Relaxed crystal structures

CaCd2S3 (Imm2), relaxed in r2SCAN+rVV10:
{"group": "Imm2", "cell": {"a": 4.23, "b": 12.743, "c": 5.971}, "sites": [["Ca", "2a", 0, 0, 0], ["Cd", "4d", 0, 0.3306, 0.0011], ["S", "2b", 0, 0.5, 0.225], ["S", "4d", 0, 0.1738, 0.2623]]}

CaCd2Se3 (Imm2), relaxed in r2SCAN+rVV10:
{"group": "Imm2", "cell": {"a": 4.402, "b": 13.278, "c": 6.252}, "sites": [["Ca", "2a", 0, 0, 0], ["Cd", "4d", 0, 0.3302, 0.0018], ["Se", "2b", 0, 0.5, 0.2243], ["Se", "4d", 0, 0.1738, 0.2629]]}
